Relaxed surfaces of Li4UO5 (I4/m)

Miller indices refer to the conventional cell with roughly a = 6.7 Å, c = 4.4 Å. A slab's termination, or an adsorbate's site, needn't be the most stable one. Unless it was free, the lattice is the bulk crystal's, which may come from another functional.

A (110) slab (12 Li, 15 O and 3 U atoms), relaxed in r2SCAN+rVV10:
30
Lattice="4.4241 0 0 2.212 4.7061 0 0 0 28.5688" pbc="T T F"
Li 4.424 1.24 7.843
O 2.212 1.025 7.87
O 4.424 2.881 8.722
Li 2.212 2.753 8.77
O 2.212 4.667 9.474
U 4.424 4.697 9.557
O 2.212 1.787 10.535
Li 4.424 1.899 10.689
O 4.424 3.782 11.363
Li 2.212 3.607 11.472
Li 2.212 1.066 12.395
O 4.424 0.93 12.49
Li 4.424 2.835 13.198
O 2.212 2.92 13.352
U 0 0 14.284
O 2.212 0 14.284
O 4.424 1.787 15.217
Li 2.212 1.871 15.371
O 2.212 3.776 16.078
Li 4.424 3.64 16.174
Li 4.424 1.099 17.096
O 2.212 0.925 17.205
Li 2.212 2.807 17.88
O 4.424 2.919 18.034
U 2.212 0.01 19.012
O 4.424 0.039 19.095
O 2.212 1.825 19.847
Li 4.424 1.953 19.799
Li 2.212 3.466 20.725
O 4.424 3.681 20.699

A (001) slab (20 Li, 25 O and 5 U atoms), relaxed in r2SCAN+rVV10:
50
Lattice="6.6555 0 0 0 6.6555 0 0 0 24.2682" pbc="T T F"
U 0 0 7.673
O 4.75 0.528 7.692
O 0.528 1.905 7.692
O 6.128 4.75 7.692
O 1.905 6.128 7.692
Li 2.848 1.312 7.856
Li 5.344 2.848 7.856
O 3.328 3.328 7.863
Li 1.312 3.807 7.856
Li 3.807 5.344 7.856
O 0 0 9.883
Li 4.569 0.532 9.943
O 2.737 1.369 9.923
Li 0.532 2.087 9.943
O 5.286 2.737 9.923
U 3.328 3.328 9.943
O 1.369 3.919 9.923
Li 6.123 4.569 9.943
O 3.919 5.286 9.923
Li 2.087 6.123 9.943
U 0 0 12.134
O 4.739 0.601 12.134
Li 2.777 1.222 12.134
O 0.601 1.916 12.134
Li 5.434 2.777 12.134
O 3.328 3.328 12.134
Li 1.222 3.878 12.134
O 6.054 4.739 12.134
Li 3.878 5.434 12.134
O 1.916 6.054 12.134
Li 4.569 0.532 14.325
O 2.737 1.369 14.345
Li 0.532 2.087 14.325
O 5.286 2.737 14.345
U 3.328 3.328 14.325
O 1.369 3.919 14.345
Li 6.123 4.569 14.325
O 3.919 5.286 14.345
Li 2.087 6.123 14.325
O 0 0 14.385
Li 2.848 1.312 16.412
Li 5.344 2.848 16.412
O 3.328 3.328 16.405
Li 1.312 3.807 16.412
Li 3.807 5.344 16.412
U 0 0 16.595
O 4.75 0.528 16.576
O 0.528 1.905 16.576
O 6.128 4.75 16.576
O 1.905 6.128 16.576

A (110) slab (20 Li, 25 O and 5 U atoms), relaxed in r2SCAN+rVV10 with the first 18 atoms held:
50
Lattice="4.4241 0 0 2.212 4.7061 0 0 0 37.981" pbc="T T F"
O 4.424 1.783 15.227
Li 2.212 1.868 15.378
O 2.212 3.764 16.067
Li 4.424 3.613 16.153
Li 4.424 1.094 17.122
O 2.212 0.942 17.207
Li 2.212 2.838 17.897
O 4.424 2.923 18.048
O 0 0 18.991
U 2.212 0 18.991
O 2.212 1.783 19.933
Li 4.424 1.868 20.084
O 4.424 3.764 20.774
Li 2.212 3.613 20.859
Li 2.212 1.094 21.828
O 4.424 0.942 21.914
Li 4.424 2.838 22.603
O 2.212 2.923 22.754
Li 4.424 1.24 7.843
O 2.212 1.025 7.87
O 4.424 2.881 8.722
Li 2.212 2.753 8.77
O 2.212 4.667 9.474
U 4.424 4.697 9.557
O 2.212 1.787 10.535
Li 4.424 1.899 10.689
O 4.424 3.782 11.363
Li 2.212 3.607 11.472
Li 2.212 1.066 12.395
O 4.424 0.93 12.49
Li 4.424 2.835 13.198
O 2.212 2.92 13.352
U 0 0 14.284
O 2.212 0 14.284
U 0 0 23.697
O 2.212 0 23.697
O 4.424 1.787 24.629
Li 2.212 1.871 24.783
O 2.212 3.776 25.491
Li 4.424 3.64 25.586
Li 4.424 1.099 26.509
O 2.212 0.925 26.618
Li 2.212 2.807 27.292
O 4.424 2.919 27.446
U 2.212 0.01 28.424
O 4.424 0.039 28.507
Li 4.424 1.953 29.211
O 2.212 1.825 29.259
Li 2.212 3.466 30.138
O 4.424 3.681 30.111
